Relaxed point defects in CdZn2Sn3N6 (I-4)

Each is one defect in a periodic cell, named by the atoms that it adds and removes. Nearby atoms may have rearranged, and its site needn't be the most stable one. Unless it was free, the lattice is the bulk crystal's, which may come from another functional.

One interstitial N atom (Cd8N49Sn24Zn16, charge +2, atomic moments summing to 0.7 μB), loosely relaxed in r2SCAN+rVV10:
97
Lattice="0 9.6645 0 9.6645 4.8322 0 2.4161 -2.4161 -14.4297" pbc="T T T"
Zn 12.074 7.266 -14.404
N 2.854 -1.217 -13.275
N 3.617 3.634 -13.261
N 8.487 3.633 -13.27
N 6.106 5.97 -13.312
N 10.824 6.094 -13.257
N 8.393 8.46 -13.265
N 10.824 10.802 -13.278
N 4.047 -1.196 -13.245
N 6.111 1.269 -13.218
Sn 4.823 2.442 -12.077
Sn 9.665 2.4 -12.106
Zn 2.401 4.82 -12.121
Zn 7.305 4.782 -12.092
Sn 9.606 7.297 -12.07
Zn 7.277 9.684 -12.065
Zn 2.116 0.247 -11.851
Sn 5.085 7.016 -11.911
N 3.548 6.086 -10.966
N 10.936 8.417 -10.952
N 3.533 1.28 -10.941
N 6.112 3.584 -10.942
N 10.925 3.558 -10.926
N 8.376 6.092 -10.933
N 6.174 8.399 -10.901
N 8.393 10.945 -10.938
Sn 7.244 2.42 -9.652
Sn 2.44 7.258 -9.655
Cd 4.832 0.007 -9.63
Sn 2.399 2.453 -9.637
Cd 4.841 4.809 -9.567
Cd 9.635 4.829 -9.578
Sn 7.31 7.249 -9.587
Cd 9.673 9.687 -9.609
N 6.109 1.298 -8.357
N 10.949 6.13 -8.356
N 3.565 8.373 -8.358
N 10.961 10.982 -8.36
N 3.548 3.534 -8.333
N 8.371 3.524 -8.339
N 6.122 6.136 -8.339
N 8.421 8.388 -8.317
Sn 2.42 -0.001 -7.212
Zn 4.829 2.403 -7.194
Sn 7.247 4.829 -7.193
Sn 2.418 4.851 -7.205
Zn 9.684 7.249 -7.185
Zn 4.836 7.259 -7.2
Sn 7.247 9.676 -7.203
Zn 9.667 12.085 -7.206
N 3.717 1.125 -6.069
N 1.136 3.699 -6.072
N 5.942 3.695 -6.069
N 3.715 5.984 -6.072
N 8.555 5.963 -6.067
N 1.12 8.531 -6.076
N 5.96 8.524 -6.073
N 8.561 10.797 -6.075
Cd 2.421 2.406 -4.805
Sn 4.823 4.838 -4.778
Sn 9.672 4.828 -4.766
Cd 7.255 7.244 -4.797
Cd 2.417 7.262 -4.797
Sn 4.831 9.646 -4.775
Sn 9.668 9.649 -4.778
Cd 7.264 12.085 -4.821
N 1.162 1.127 -3.479
N 3.687 3.687 -3.487
N 8.519 3.691 -3.477
N 1.161 5.951 -3.497
N 5.975 5.967 -3.491
N 3.678 8.536 -3.467
N 8.531 8.516 -3.482
N 6.022 10.768 -3.514
Sn 4.888 2.4 -2.411
Zn 2.428 4.844 -2.385
Zn 7.213 4.814 -2.385
Sn 9.678 7.236 -2.354
Zn 7.271 9.639 -2.361
Sn 9.654 12.034 -2.369
Sn 4.833 7.247 -2.345
Zn 2.403 9.662 -2.344
N 1.195 3.643 -1.157
N 6.038 3.619 -1.187
N 3.617 6.021 -1.182
N 8.418 6.042 -1.212
N 1.189 8.45 -1.177
N 6.053 8.464 -1.184
N 8.448 10.84 -1.171
N 3.657 10.862 -1.211
Zn 9.366 14.245 -0.261
Sn 2.662 2.64 -0.178
Zn 4.894 4.881 -0.026
Sn 2.404 7.225 -0.027
Sn 7.249 7.265 -0.011
Zn 4.845 9.65 -0.033
Sn 7.194 12.023 -0.032

One interstitial N atom (Cd8N49Sn24Zn16, charge -2, atomic moments summing to 0.8 μB), loosely relaxed in r2SCAN+rVV10:
97
Lattice="0 9.6645 0 9.6645 4.8322 0 2.4161 -2.4161 -14.4297" pbc="T T T"
Zn 7.246 2.421 -14.418
Sn 9.657 9.677 -14.417
N 3.596 -1.175 -13.29
N 6.029 1.221 -13.272
N 3.638 3.636 -13.303
N 8.447 3.638 -13.272
N 6.043 6.046 -13.28
N 10.861 6.037 -13.304
N 8.417 8.471 -13.293
N 10.87 10.913 -13.303
Zn 2.418 4.858 -12.173
Zn 2.407 0.05 -12.109
Sn 4.805 2.427 -12.087
Sn 9.669 2.435 -12.1
Zn 7.248 4.845 -12.113
Sn 4.803 7.26 -12.134
Sn 9.656 7.263 -12.126
Zn 7.225 9.67 -12.122
N 10.978 8.424 -11.139
N 3.511 1.308 -10.952
N 6.129 3.57 -10.988
N 10.955 3.593 -10.991
N 3.536 6.112 -10.99
N 8.363 6.122 -10.968
N 6.064 8.418 -11.004
N 8.363 10.951 -10.978
Cd 4.813 0.053 -9.655
Sn 7.229 2.426 -9.662
Cd 4.814 4.834 -9.673
Cd 9.648 4.839 -9.651
Sn 2.431 7.289 -9.679
Sn 7.173 7.26 -9.694
Cd 9.631 9.697 -9.694
Sn 2.371 2.492 -9.595
N 6.115 1.308 -8.353
N 8.374 3.53 -8.36
N 11.065 5.885 -8.379
N 6.11 6.087 -8.376
N 3.663 8.315 -8.375
N 8.189 8.394 -8.392
N 10.739 8.397 -8.443
N 10.958 11.105 -8.352
N 3.76 3.497 -8.333
Sn 2.339 4.724 -7.298
Sn 2.502 -0.115 -7.185
Zn 4.89 2.41 -7.174
Sn 7.255 4.832 -7.224
Zn 4.847 7.175 -7.204
Zn 9.725 7.253 -7.247
Sn 7.194 9.659 -7.197
Zn 9.662 12.089 -7.206
N 3.677 5.913 -6.107
N 8.587 5.975 -6.103
N 8.543 10.772 -6.06
N 3.755 1.093 -6.041
N 6.01 3.702 -6.016
N 1.144 8.489 -6.016
N 5.936 8.495 -6.026
N 1.191 3.687 -5.832
Sn 4.809 4.828 -4.788
Sn 9.69 4.837 -4.774
Cd 2.434 7.176 -4.784
Cd 7.286 7.23 -4.8
Cd 7.277 12.061 -4.767
Cd 2.478 2.358 -4.736
Sn 4.846 9.636 -4.721
Sn 9.665 9.671 -4.711
N 8.52 3.722 -3.472
N 5.98 5.962 -3.497
N 3.669 8.511 -3.452
N 1.148 1.111 -3.44
N 3.706 3.71 -3.443
N 1.134 5.99 -3.414
N 8.485 8.536 -3.439
N 5.989 10.795 -3.447
Sn 4.847 2.427 -2.318
Zn 2.417 4.837 -2.321
Zn 7.239 4.84 -2.338
Sn 4.844 7.234 -2.34
Sn 9.664 7.253 -2.338
Zn 2.424 9.66 -2.309
Zn 7.249 9.67 -2.297
Sn 9.659 12.116 -2.31
N 1.208 3.638 -1.172
N 6.05 3.646 -1.156
N 3.635 6.031 -1.169
N 8.44 6.039 -1.188
N 6.034 8.459 -1.165
N 3.617 10.88 -1.168
N 8.445 10.888 -1.155
N 1.22 8.479 -1.145
Sn 2.411 2.432 -0.008
Zn 9.658 4.861 -0.02
Sn 2.434 7.248 -0.014
Sn 7.244 7.243 -0.014
Zn 4.825 9.668 -0.013
Zn 9.661 9.675 -0.003

One interstitial Cd atom (Cd9N48Sn24Zn16, charge +2), relaxed in r2SCAN+rVV10:
97
Lattice="0 9.6645 0 9.6645 4.8322 0 2.4161 -2.4161 -14.4297" pbc="T T T"
Sn 4.844 -0.016 -14.375
Zn 7.23 2.416 -14.394
Sn 9.598 4.791 -14.396
Sn 4.87 4.897 -14.397
Zn 7.244 7.274 -14.393
Sn 9.632 9.701 -14.377
Zn 2.399 7.259 -14.319
Cd 2.416 2.409 -13.92
N 3.605 -1.184 -13.215
N 6.036 1.217 -13.24
N 8.397 3.608 -13.224
N 6.072 6.083 -13.227
N 8.437 8.473 -13.239
N 10.861 10.873 -13.213
N 3.776 3.802 -13.063
N 10.692 5.882 -13.06
Zn 7.231 4.843 -12.056
Zn 7.233 9.674 -12.061
Zn 2.402 -0.057 -11.994
Sn 4.919 2.436 -11.995
Sn 9.633 2.426 -12.043
Zn 2.399 4.903 -11.998
Sn 4.834 7.263 -12.047
Sn 9.556 7.253 -11.995
N 3.543 1.29 -10.955
N 10.914 3.547 -10.885
N 6.161 3.591 -10.864
N 3.555 6.136 -10.895
N 8.308 6.099 -10.866
N 6.098 8.432 -10.919
N 10.928 8.396 -10.949
N 8.366 10.924 -10.916
Sn 2.408 2.428 -9.656
Cd 4.809 0.024 -9.609
Sn 7.274 2.416 -9.601
Cd 4.829 4.846 -9.604
Cd 9.642 4.846 -9.603
Sn 2.408 7.257 -9.611
Sn 7.191 7.276 -9.609
Cd 9.659 9.666 -9.609
N 6.096 1.313 -8.331
N 3.549 3.533 -8.348
N 8.386 3.55 -8.305
N 10.94 6.145 -8.349
N 6.073 6.154 -8.309
N 3.55 8.381 -8.326
N 8.361 8.389 -8.336
N 10.939 10.954 -8.33
Sn 2.408 0.015 -7.214
Zn 4.825 2.431 -7.199
Sn 2.431 4.836 -7.214
Sn 7.231 4.859 -7.208
Zn 4.809 7.265 -7.173
Zn 9.661 7.273 -7.242
Sn 7.212 9.669 -7.204
Zn 9.662 12.078 -7.215
N 3.693 1.151 -6.068
N 1.13 3.695 -6.074
N 5.947 3.716 -6.066
N 8.526 6.031 -6.084
N 1.126 8.505 -6.079
N 8.511 10.817 -6.068
N 3.682 5.98 -6.034
N 5.945 8.538 -6.029
Sn 9.653 4.848 -4.864
Cd 2.419 2.434 -4.782
Cd 7.222 2.425 -4.788
Sn 4.846 4.856 -4.772
Cd 2.391 7.243 -4.76
Cd 7.245 7.276 -4.762
Sn 4.785 9.671 -4.771
Sn 9.655 9.672 -4.844
N 1.192 1.04 -3.535
N 3.705 3.708 -3.491
N 8.447 3.821 -3.541
N 5.972 5.996 -3.466
N 3.663 8.526 -3.465
N 5.93 10.82 -3.495
N 1.035 5.982 -3.381
N 8.602 8.534 -3.384
Sn 4.818 2.431 -2.315
Zn 2.572 4.842 -2.329
Zn 7.165 4.841 -2.31
Sn 9.664 6.991 -2.345
Sn 4.817 7.26 -2.328
Zn 2.471 9.675 -2.306
Zn 7.051 9.677 -2.335
Sn 9.638 12.363 -2.35
Zn 9.638 9.674 -2.016
N 1.24 3.504 -1.261
N 8.391 11.022 -1.275
N 6.019 3.638 -1.14
N 8.401 5.971 -1.107
N 3.613 6.06 -1.135
N 1.232 8.549 -1.105
N 6.023 8.457 -1.135
N 3.62 10.882 -1.142

One interstitial Zn atom (Cd8N48Sn24Zn17, charge +2), loosely relaxed in r2SCAN+rVV10:
97
Lattice="0 9.6645 0 9.6645 4.8322 0 2.4161 -2.4161 -14.4297" pbc="T T T"
Sn 4.853 -0.01 -14.426
N 3.615 -1.208 -13.286
N 6.059 1.199 -13.266
N 3.604 3.63 -13.271
N 8.459 3.616 -13.287
N 6.049 6.035 -13.29
N 10.896 6.023 -13.289
N 8.458 8.444 -13.29
N 10.898 10.857 -13.287
Zn 7.256 4.83 -12.168
Zn 7.257 9.643 -12.154
Zn 2.419 -0.012 -12.133
Sn 4.829 2.417 -12.132
Sn 9.679 2.401 -12.138
Zn 2.412 4.824 -12.118
Sn 4.819 7.235 -12.136
Sn 9.688 7.241 -12.141
N 3.56 1.256 -10.984
N 6.108 3.6 -10.999
N 10.944 3.557 -10.983
N 3.567 6.083 -10.96
N 8.407 6.077 -10.997
N 6.1 8.397 -10.99
N 10.934 8.394 -10.959
N 8.407 10.882 -10.997
Sn 7.255 2.408 -9.795
Sn 7.254 7.235 -9.778
Cd 4.825 -0.013 -9.673
Sn 2.44 2.416 -9.713
Cd 9.682 4.83 -9.673
Sn 2.402 7.232 -9.712
Cd 4.843 4.833 -9.649
Cd 9.666 9.644 -9.644
N 6.076 1.379 -8.446
N 8.434 3.437 -8.446
N 3.553 3.536 -8.382
N 10.982 6.116 -8.399
N 3.527 8.363 -8.4
N 10.957 10.943 -8.381
N 6.213 6.117 -8.308
N 8.294 8.362 -8.312
Sn 7.257 4.572 -7.253
Zn 4.682 7.233 -7.253
Zn 9.834 7.247 -7.252
Sn 7.251 9.904 -7.252
Sn 2.423 -0.009 -7.228
Zn 4.775 2.403 -7.237
Sn 2.425 4.825 -7.239
Zn 9.733 12.075 -7.238
Zn 7.257 7.241 -6.909
N 3.742 1.089 -6.085
N 5.921 3.614 -6.054
N 1.14 3.697 -6.074
N 8.49 5.905 -6.127
N 3.709 5.951 -6.072
N 1.103 8.558 -6.085
N 6.016 8.574 -6.127
N 8.588 10.864 -6.055
Cd 2.449 2.393 -4.799
Sn 4.822 4.806 -4.771
Sn 9.668 4.843 -4.753
Cd 2.403 7.259 -4.799
Sn 4.846 9.643 -4.751
Sn 9.693 9.676 -4.773
Cd 7.257 12.073 -4.711
Cd 7.255 7.243 -4.38
N 1.166 1.14 -3.49
N 3.68 3.685 -3.485
N 8.527 3.714 -3.471
N 1.172 5.967 -3.486
N 3.685 8.513 -3.489
N 5.988 10.77 -3.468
N 5.919 5.905 -3.424
N 8.595 8.578 -3.427
Sn 4.833 2.408 -2.334
Zn 2.427 4.827 -2.322
Zn 7.258 4.8 -2.287
Sn 4.786 7.237 -2.292
Sn 9.727 7.247 -2.295
Zn 2.429 9.662 -2.323
Zn 7.257 9.679 -2.288
Sn 9.682 12.078 -2.337
N 6.046 3.614 -1.167
N 8.461 6.036 -1.19
N 6.053 8.445 -1.184
N 1.224 8.465 -1.183
N 3.624 10.859 -1.177
N 8.467 10.87 -1.175
N 1.247 3.639 -1.149
N 3.6 6.016 -1.145
Zn 0.007 4.833 -0.013
Zn 4.835 4.82 -0.007
Sn 2.4 7.247 -0.001
Sn 7.259 7.238 -0.015
Zn 0.005 9.66 -0.025
Zn 4.838 9.657 -0.023
Sn 7.259 12.072 -0.01

One interstitial Sn atom (Cd8N48Sn25Zn16, charge +4), loosely relaxed in r2SCAN+rVV10:
97
Lattice="0 9.6645 0 9.6645 4.8322 0 2.4161 -2.4161 -14.4297" pbc="T T T"
Sn 4.831 4.783 -14.418
N 3.587 3.583 -13.275
N 6.029 6.014 -13.25
N 10.919 5.986 -13.264
N 8.501 8.386 -13.257
N 10.944 10.793 -13.278
N 3.603 -1.238 -13.247
N 5.924 1.075 -13.088
N 8.609 3.687 -13.149
Zn 7.145 2.583 -12.664
Zn 2.405 -0.066 -12.077
Sn 9.897 2.401 -12.088
Zn 2.425 4.775 -12.066
Zn 7.277 5.041 -12.052
Sn 4.754 7.168 -12.094
Sn 4.548 2.357 -11.978
Sn 9.762 7.161 -12.048
Sn 7.247 9.469 -12.041
N 6.13 3.436 -11.063
N 8.338 10.972 -11.062
N 11.018 3.523 -10.855
N 3.554 6.022 -10.913
N 8.432 6.109 -10.886
N 6.079 8.28 -10.871
N 10.954 8.381 -10.914
N 3.43 1.161 -10.821
Sn 7.217 2.4 -9.583
Cd 4.856 4.767 -9.617
Cd 9.684 4.77 -9.583
Sn 2.468 7.178 -9.575
Cd 9.685 9.645 -9.584
Sn 2.346 2.388 -9.545
Sn 7.289 7.162 -9.541
Cd 4.789 9.62 -9.53
N 6.112 1.243 -8.341
N 3.57 3.501 -8.344
N 8.39 3.487 -8.34
N 6.12 6.034 -8.329
N 10.903 6.077 -8.284
N 3.574 8.3 -8.285
N 8.4 8.362 -8.336
N 10.95 10.91 -8.325
Sn 2.411 -0.051 -7.174
Zn 4.827 2.382 -7.178
Sn 2.433 4.787 -7.168
Zn 4.852 7.175 -7.163
Sn 7.258 9.631 -7.166
Zn 9.679 12.031 -7.178
Sn 7.258 4.764 -7.147
Zn 9.656 7.212 -7.144
N 3.716 1.103 -6.075
N 1.118 8.476 -6.055
N 5.969 8.465 -6.068
N 8.557 10.766 -6.057
N 5.953 3.632 -6.036
N 1.129 3.653 -6.049
N 3.733 5.912 -6.036
N 8.546 5.919 -6.038
Cd 2.43 2.375 -4.78
Sn 9.691 4.79 -4.752
Cd 2.422 7.2 -4.789
Cd 7.254 7.198 -4.767
Sn 4.839 9.621 -4.805
Sn 9.669 9.624 -4.76
Cd 7.272 12.035 -4.766
Sn 4.846 4.778 -4.733
N 1.176 1.088 -3.46
N 8.549 3.648 -3.471
N 1.162 5.918 -3.479
N 3.665 8.536 -3.501
N 8.524 8.488 -3.471
N 6.007 10.708 -3.5
N 3.703 3.644 -3.435
N 5.985 5.918 -3.428
Sn 4.835 2.283 -2.39
Zn 2.393 4.779 -2.375
Zn 7.33 4.8 -2.38
Sn 9.679 7.208 -2.362
Sn 4.846 7.296 -2.402
Zn 7.276 9.622 -2.353
Zn 2.41 9.615 -2.324
Sn 9.694 12.029 -2.345
N 6.116 3.491 -1.241
N 1.225 3.597 -1.167
N 8.478 5.988 -1.165
N 3.602 6.061 -1.229
N 1.235 8.403 -1.154
N 6.053 8.442 -1.16
N 8.473 10.804 -1.175
N 3.639 10.813 -1.13
Zn 4.937 4.841 -0.689
Sn 7.301 7.248 -0.054
Sn 2.37 2.337 -0.046
Zn 0.034 9.617 -0.049
Zn 4.816 9.575 -0.04
Zn 9.669 9.613 -0.039
Sn 7.324 12.028 -0.029

One interstitial Sn atom (Cd8N48Sn25Zn16, charge +2), loosely relaxed in r2SCAN+rVV10:
97
Lattice="0 9.6645 0 9.6645 4.8322 0 2.4161 -2.4161 -14.4297" pbc="T T T"
Sn 4.847 0.004 -14.426
Zn 7.247 2.416 -14.407
Sn 4.766 4.775 -14.401
Sn 9.657 4.824 -14.427
Sn 9.733 9.722 -14.411
N 3.585 -1.182 -13.292
N 3.534 3.57 -13.254
N 10.915 6.011 -13.294
N 10.962 10.923 -13.256
N 6.037 1.219 -13.245
N 8.461 3.612 -13.247
Sn 7.232 7.232 -12.937
N 8.8 8.741 -12.87
N 5.678 5.73 -12.832
Zn 2.415 -0.001 -12.092
Sn 4.781 2.41 -12.076
Sn 9.716 2.419 -12.077
Zn 2.412 4.826 -12.067
Zn 7.21 4.543 -11.997
Sn 4.476 7.2 -11.985
Sn 10.008 7.292 -11.995
Zn 7.295 9.937 -12.016
N 8.326 6.231 -11.188
N 6.163 8.257 -11.187
N 3.564 1.207 -10.925
N 10.932 3.622 -10.925
N 6.054 3.462 -10.837
N 3.36 6.07 -10.76
N 11.122 8.417 -10.766
N 8.446 11.019 -10.848
Cd 9.621 4.884 -9.658
Sn 7.249 7.25 -9.666
Cd 4.884 9.61 -9.665
Sn 7.25 2.402 -9.557
Cd 4.806 4.832 -9.608
Cd 9.687 9.654 -9.603
Sn 2.537 2.36 -9.54
Sn 2.286 7.301 -9.534
N 6.108 6.148 -8.381
N 8.383 8.348 -8.371
N 3.559 8.397 -8.354
N 6.12 1.214 -8.336
N 3.612 3.522 -8.261
N 8.39 3.592 -8.344
N 10.935 6.109 -8.345
N 10.877 10.967 -8.262
Sn 2.416 0.002 -7.172
Zn 4.87 2.366 -7.172
Sn 2.414 4.833 -7.202
Sn 7.243 4.867 -7.204
Zn 9.672 7.245 -7.199
Zn 4.832 7.273 -7.216
Sn 7.26 9.617 -7.171
Zn 9.623 12.102 -7.154
N 1.124 3.69 -6.076
N 5.983 3.676 -6.092
N 3.711 6.003 -6.102
N 8.536 5.989 -6.071
N 3.721 1.121 -6.03
N 1.113 8.534 -6.047
N 5.948 8.507 -6.034
N 8.527 10.789 -6.048
Sn 4.835 4.836 -4.857
Cd 2.406 2.41 -4.78
Sn 9.631 4.836 -4.771
Cd 2.424 7.261 -4.788
Cd 7.264 7.252 -4.752
Sn 9.696 9.673 -4.774
Cd 7.246 12.069 -4.772
Sn 4.84 9.652 -4.73
N 1.113 1.134 -3.499
N 8.507 3.694 -3.469
N 3.65 3.789 -3.543
N 6.01 5.874 -3.53
N 1.164 5.978 -3.476
N 8.558 8.541 -3.494
N 3.708 8.515 -3.417
N 5.956 10.808 -3.417
Sn 4.845 2.583 -2.415
Sn 4.818 7.084 -2.407
Zn 2.329 9.646 -2.394
Zn 7.345 9.689 -2.389
Zn 2.389 4.837 -2.325
Zn 7.277 4.831 -2.319
Sn 9.668 7.251 -2.334
Sn 9.671 12.085 -2.348
N 6.142 8.321 -1.373
N 3.532 11.01 -1.374
N 1.227 3.618 -1.166
N 8.446 6.047 -1.167
N 1.224 8.454 -1.157
N 8.452 10.879 -1.162
N 6.057 3.653 -1.128
N 3.606 6.012 -1.123
Zn 4.836 9.665 -1.026
Zn 9.67 9.641 -0.05
Zn 9.664 4.856 -0.05

One interstitial Sn atom (Cd8N48Sn25Zn16, charge +3, atomic moments summing to 0.8 μB), loosely relaxed in r2SCAN+rVV10:
97
Lattice="0 9.6645 0 9.6645 4.8322 0 2.4161 -2.4161 -14.4297" pbc="T T T"
Sn 4.824 0.016 -14.416
Zn 7.246 2.415 -14.406
Sn 9.673 4.813 -14.416
N 3.567 -1.187 -13.296
N 10.932 6.014 -13.296
N 6.028 1.223 -13.244
N 3.557 3.595 -13.249
N 8.464 3.608 -13.244
N 10.939 10.899 -13.25
N 5.726 5.789 -12.913
Sn 7.248 7.243 -12.889
N 8.768 8.702 -12.914
Zn 2.416 -0.004 -12.08
Sn 4.781 2.414 -12.069
Sn 9.714 2.416 -12.072
Zn 2.413 4.828 -12.071
Zn 7.219 4.536 -11.999
Sn 4.473 7.214 -11.99
Sn 10.024 7.276 -11.99
Zn 7.275 9.957 -12.006
N 8.329 6.236 -11.191
N 6.167 8.255 -11.194
N 3.558 1.217 -10.924
N 10.936 3.612 -10.925
N 8.444 11.011 -10.851
N 6.053 3.479 -10.843
N 3.382 6.06 -10.775
N 11.112 8.43 -10.774
Sn 7.249 7.25 -9.655
Cd 4.871 9.621 -9.654
Sn 7.25 2.407 -9.561
Cd 4.81 4.832 -9.586
Cd 9.633 4.872 -9.646
Cd 9.684 9.659 -9.588
Sn 2.531 2.372 -9.537
Sn 2.3 7.291 -9.539
N 6.112 6.15 -8.373
N 3.564 8.391 -8.357
N 8.381 8.35 -8.368
N 6.119 1.22 -8.343
N 3.607 3.527 -8.257
N 8.391 3.589 -8.347
N 10.935 6.111 -8.347
N 10.886 10.968 -8.266
Sn 2.418 -0.002 -7.176
Zn 4.867 2.366 -7.171
Sn 2.413 4.837 -7.189
Sn 7.246 4.861 -7.199
Zn 9.671 7.244 -7.197
Zn 4.832 7.273 -7.205
Sn 7.256 9.625 -7.171
Zn 9.628 12.101 -7.154
N 1.118 3.69 -6.076
N 5.982 3.671 -6.09
N 3.712 6.005 -6.091
N 8.54 5.986 -6.072
N 3.721 1.118 -6.033
N 1.118 8.531 -6.047
N 5.948 8.512 -6.033
N 8.525 10.793 -6.048
Sn 4.836 4.831 -4.854
Cd 2.403 2.408 -4.79
Sn 9.636 4.836 -4.772
Cd 7.265 7.25 -4.764
Cd 2.429 7.266 -4.777
Sn 9.689 9.669 -4.776
Cd 7.238 12.063 -4.766
Sn 4.837 9.652 -4.729
N 1.12 1.134 -3.495
N 8.506 3.694 -3.474
N 3.648 3.78 -3.543
N 6.016 5.876 -3.531
N 1.161 5.975 -3.48
N 8.55 8.537 -3.491
N 3.718 8.522 -3.394
N 5.947 10.8 -3.399
Sn 4.837 2.584 -2.41
Sn 4.825 7.074 -2.405
Zn 2.323 9.65 -2.387
Zn 7.347 9.682 -2.385
Sn 9.668 12.082 -2.358
Zn 2.384 4.83 -2.337
Zn 7.278 4.83 -2.327
Sn 9.667 7.25 -2.337
N 6.128 8.321 -1.326
N 3.54 11.006 -1.324
N 1.221 3.623 -1.168
N 8.446 6.042 -1.169
N 1.214 8.455 -1.162
N 8.455 10.875 -1.164
N 6.05 3.659 -1.131
N 3.609 5.998 -1.133
Zn 4.833 9.662 -1.089
Zn 0.014 4.824 -0.05
Zn 9.649 4.84 -0.051
Sn 2.352 7.186 -0.009
Sn 7.313 12.139 -0.01

N in place of one Cd atom (Cd7N49Sn24Zn16, charge +1), loosely relaxed in r2SCAN+rVV10:
96
Lattice="0 9.6645 0 9.6645 4.8322 0 2.4161 -2.4161 -14.4297" pbc="T T T"
Sn 4.834 0.009 -14.428
Zn 12.075 7.261 -14.418
N 3.616 -1.198 -13.266
N 6.044 1.208 -13.256
N 3.611 3.642 -13.261
N 8.436 3.632 -13.268
N 6.047 6.037 -13.272
N 10.868 6.027 -13.279
N 8.441 8.464 -13.274
N 10.869 10.871 -13.27
Zn 2.401 -0.001 -12.126
Sn 4.823 2.425 -12.11
Sn 9.649 2.416 -12.116
Zn 2.402 4.838 -12.123
Zn 7.235 4.834 -12.12
Sn 4.83 7.243 -12.114
Sn 9.651 7.239 -12.126
Zn 7.243 9.657 -12.122
N 3.539 1.266 -10.961
N 6.095 3.584 -10.953
N 10.935 3.569 -10.968
N 3.551 6.09 -10.958
N 8.388 6.088 -10.959
N 6.123 8.38 -10.962
N 10.928 8.394 -10.97
N 8.375 10.929 -10.956
Cd 4.87 0.011 -9.703
Sn 2.416 2.441 -9.695
Sn 7.218 2.413 -9.697
Cd 9.662 4.826 -9.655
Sn 2.407 7.246 -9.705
Sn 7.258 7.235 -9.674
Cd 9.649 9.641 -9.666
Cd 4.823 4.843 -9.62
N 6.101 1.306 -8.354
N 3.525 3.532 -8.354
N 8.381 3.52 -8.365
N 6.146 6.121 -8.35
N 3.582 8.339 -8.393
N 10.952 10.969 -8.378
N 10.954 6.114 -8.349
N 8.382 8.353 -8.347
Sn 2.633 0.122 -7.353
Zn 9.464 11.817 -7.444
Zn 4.848 2.47 -7.208
Sn 7.239 4.805 -7.206
Sn 2.418 4.859 -7.194
Zn 4.837 7.216 -7.191
Zn 9.681 7.268 -7.199
Sn 7.21 9.636 -7.217
N 1.109 3.714 -6.077
N 8.63 5.886 -6.088
N 3.713 5.994 -6.119
N 5.94 8.509 -6.065
N 8.511 10.787 -6.07
N 3.747 1.159 -6.034
N 5.932 3.73 -6.041
N 1.49 8.387 -5.702
N 2.11 7.609 -5.092
Cd 2.407 2.445 -4.783
Cd 7.2 2.407 -4.787
Sn 4.771 4.903 -4.761
Cd 7.261 7.248 -4.793
Sn 9.694 9.708 -4.755
Sn 4.811 9.609 -4.727
Sn 9.539 4.932 -4.553
N 3.677 3.712 -3.48
N 1.163 5.979 -3.477
N 5.981 5.982 -3.485
N 3.614 8.536 -3.483
N 8.517 8.544 -3.502
N 5.968 10.786 -3.479
N 1.161 1.176 -3.431
N 8.474 3.652 -3.43
Zn 2.42 4.869 -2.353
Sn 4.775 7.261 -2.371
Sn 4.823 2.421 -2.343
Zn 7.2 4.854 -2.291
Sn 9.651 7.314 -2.289
Zn 2.427 9.65 -2.306
Zn 7.235 9.669 -2.321
Sn 9.702 12.05 -2.319
N 6.033 3.628 -1.165
N 1.226 3.664 -1.15
N 3.619 6.034 -1.164
N 8.444 6.047 -1.174
N 1.203 8.471 -1.153
N 6.022 8.456 -1.19
N 3.613 10.88 -1.167
N 8.445 10.862 -1.164
Zn 4.824 4.837 -0.009
Zn 9.66 4.841 -0.007
Sn 2.417 7.249 -0.006
Sn 7.218 7.253 -0.016
Zn 4.83 9.667 -0.024
Sn 7.244 12.079 -0.01
